Relaxed crystal structures

CaLaCuSi3 (Fmmm), relaxed in r2SCAN:
{"group": "Fmmm", "cell": {"a": 8.114, "b": 8.81, "c": 13.989}, "sites": [["Ca", "8f", 0.25, 0.25, 0.25], ["La", "8h", 0, 0.2439, 0], ["Cu", "8i", 0, 0, 0.3325], ["Si", "8i", 0, 0, 0.1692], ["Si", "16n", 0.2455, 0, 0.4151]]}

NaLaAgSi3 (Fmmm), relaxed in r2SCAN:
{"group": "Fmmm", "cell": {"a": 8.328, "b": 8.864, "c": 14.505}, "sites": [["Na", "8f", 0.25, 0.25, 0.25], ["La", "8h", 0, 0.2456, 0], ["Ag", "8i", 0, 0, 0.3306], ["Si", "8i", 0, 0, 0.1611], ["Si", "16n", 0.2429, 0, 0.0807]]}

Ba2La3Si7 (P-62m), relaxed in r2SCAN:
{"group": "P-62m", "cell": {"a": 9.318, "c": 4.158}, "sites": [["Ba", "2c", "1/3", "2/3", 0], ["La", "3g", 0.253, 0, 0.5], ["Si", "1a", 0, 0, 0], ["Si", "3f", 0.7383, 0, 0], ["Si", "3g", 0.5978, 0, 0.5]]}

Ba2La3Si7 (Cmcm), relaxed in r2SCAN:
{"group": "Cmcm", "cell": {"a": 4.611, "b": 64.885, "c": 4.106}, "sites": [["Ba", "4c", 0, 0.8271, 0.25], ["Ba", "4c", 0, 0.2288, 0.25], ["La", "4c", 0, 0.5271, 0.25], ["La", "4c", 0, 0.4199, 0.25], ["La", "4c", 0, 0.6311, 0.25], ["Si", "4c", 0, 0.9912, 0.25], ["Si", "4c", 0, 0.955, 0.25], ["Si", "4c", 0, 0.0628, 0.25], ["Si", "4c", 0, 0.0994, 0.25], ["Si", "4c", 0, 0.8798, 0.25], ["Si", "4c", 0, 0.6904, 0.25], ["Si", "4c", 0, 0.2888, 0.25]]}
